Relaxed structures: Al0.0625Ga0.9375As0.5625Sb0.4375/In0.5Al0.0625Ga0.4375As on In0.375Al0.625As(001)

Each layer is strained to the substrate's lattice, and an alloy is one quasirandom cell.

A superlattice of the two layers (Al3As39Ga31In14Sb9), relaxed in r2SCAN:
96
Lattice="8.235 0 0 0 8.235 0 0 0 35.3687" pbc="T T T"
Ga 4.188 4.105 0.82
Ga 8.158 4.138 0.838
Al 0.007 8.219 0.843
Ga 4.109 0.005 0.856
As 2.063 0.015 2.243
As 6.172 8.222 2.215
Sb 2.067 4.107 2.319
As 6.16 4.117 2.28
Ga 6.107 6.203 3.629
Ga 6.172 2.015 3.659
Ga 2.146 6.303 3.71
Ga 2.06 1.938 3.765
As 4.138 2.004 5.096
As 8.214 1.98 5.103
As 4.142 6.235 5.109
Sb 8.225 6.215 5.167
Ga 4.12 4.115 6.387
Ga 0 3.976 6.502
Ga 4.135 0.011 6.58
Ga 8.22 0.105 6.695
As 2.092 0.045 8.027
As 6.142 0.047 8.021
Sb 2.095 4.083 8.021
Sb 6.142 4.083 8.023
Ga 6.176 6.296 9.426
Ga 6.072 1.948 9.545
Ga 2.056 6.279 9.455
Ga 2.165 1.966 9.566
As 4.135 1.987 11.025
Sb 8.22 1.992 11.041
Sb 4.134 6.219 11.02
Sb 8.213 6.251 11.041
Ga 4.2 3.996 12.414
Ga 8.119 4.117 12.526
Ga 4.12 0.095 12.58
Al 8.229 0.011 12.755
Sb 2.083 4.087 13.934
As 2.121 0.045 14.039
As 6.109 0.037 14.045
As 6.119 4.071 13.952
Ga 6.039 6.147 15.321
Ga 2.203 6.243 15.393
Ga 2.073 2.01 15.517
Ga 6.14 2.078 15.468
Sb 8.222 6.185 16.744
As 8.226 2.041 16.827
As 4.107 2.133 16.912
As 4.138 6.105 16.872
Ga 4.098 4.131 18.357
In 4.125 8.222 18.424
In 0.002 0.049 18.5
In 0.025 4.06 18.466
As 6.045 4.106 19.843
As 2.195 4.189 19.929
As 6.159 0.021 20.026
As 2.085 8.149 20.06
In 2.119 2.091 21.506
In 6.109 2.121 21.53
Ga 2.106 6.13 21.456
In 6.143 6.125 21.492
As 0.118 6.065 22.899
As 0.005 2.173 23.022
As 4.01 6.169 23.019
As 4.105 2.059 23.18
Ga 0.045 4.156 24.432
In 0.034 8.202 24.431
Ga 4.085 4.157 24.456
Ga 4.075 8.19 24.463
As 6.184 4.231 25.761
As 2.063 4.127 25.869
As 6.071 8.129 25.871
As 2.158 0.003 25.978
Ga 2.1 2.104 27.3
In 6.142 2.098 27.295
Ga 2.094 6.144 27.29
Al 6.143 6.142 27.284
As 0.002 6.169 28.577
As 0.115 2.061 28.704
As 4.114 6.065 28.711
As 4.007 2.175 28.831
In 0.037 4.163 30.238
In 0.067 8.185 30.222
In 4.061 8.198 30.238
Ga 4.068 4.163 30.273
As 6.084 4.13 31.663
As 6.188 8.232 31.708
As 2.138 4.239 31.809
As 2.057 8.113 31.905
In 2.058 2.086 33.305
In 6.175 2.066 33.252
In 6.159 6.178 33.278
Ga 2.079 6.147 33.368
As 0.062 6.17 34.803
As 4.057 6.179 34.836
As 4.14 2.048 34.86
As 8.21 2.066 34.88
